Relaxed crystal structures

NbSeS (P-3m1), relaxed in rev-vdW-DF2:
{"group": "P-3m1", "cell": {"a": 3.391, "c": 12.283}, "sites": [["Nb", "2c", 0, 0, 0.2346], ["Se", "2d", "1/3", "2/3", 0.3757], ["S", "2d", "1/3", "2/3", 0.1115]]}

CsNaSn (P-3m1), relaxed in rev-vdW-DF2:
{"group": "P-3m1", "cell": {"a": 5.407, "c": 12.017}, "sites": [["Cs", "2d", "1/3", "2/3", 0.1868], ["Na", "2d", "1/3", "2/3", 0.5443], ["Sn", "2c", 0, 0, 0.3839]]}

NdZnI (P-3m1), relaxed in rev-vdW-DF2:
{"group": "P-3m1", "cell": {"a": 4.274, "c": 11.568}, "sites": [["Nd", "2c", 0, 0, 0.1753], ["Zn", "2d", "1/3", "2/3", 0.0069], ["I", "2d", "1/3", "2/3", 0.6444]]}

CsNaSn (P-3m1), relaxed in r2SCAN+rVV10:
{"group": "P-3m1", "cell": {"a": 5.375, "c": 12.691}, "sites": [["Cs", "2d", "1/3", "2/3", 0.2001], ["Na", "2d", "1/3", "2/3", 0.5376], ["Sn", "2c", 0, 0, 0.3914]]}

YGaI (P-3m1), relaxed in rev-vdW-DF2:
{"group": "P-3m1", "cell": {"a": 4.165, "c": 11.386}, "sites": [["Y", "2c", 0, 0, 0.1755], ["Ga", "2d", "1/3", "2/3", 0.0301], ["I", "2d", "1/3", "2/3", 0.6494]]}

PrSiI (P-3m1), relaxed in rev-vdW-DF2:
{"group": "P-3m1", "cell": {"a": 4.187, "c": 11.659}, "sites": [["Pr", "2c", 0, 0, 0.1719], ["Si", "2d", "1/3", "2/3", 0.0054], ["I", "2d", "1/3", "2/3", 0.6446]]}

LaGeI (P-3m1), relaxed in rev-vdW-DF2:
{"group": "P-3m1", "cell": {"a": 4.401, "c": 11.568}, "sites": [["La", "2c", 0, 0, 0.1758], ["Ge", "2d", "1/3", "2/3", 0.0113], ["I", "2d", "1/3", "2/3", 0.6437]]}
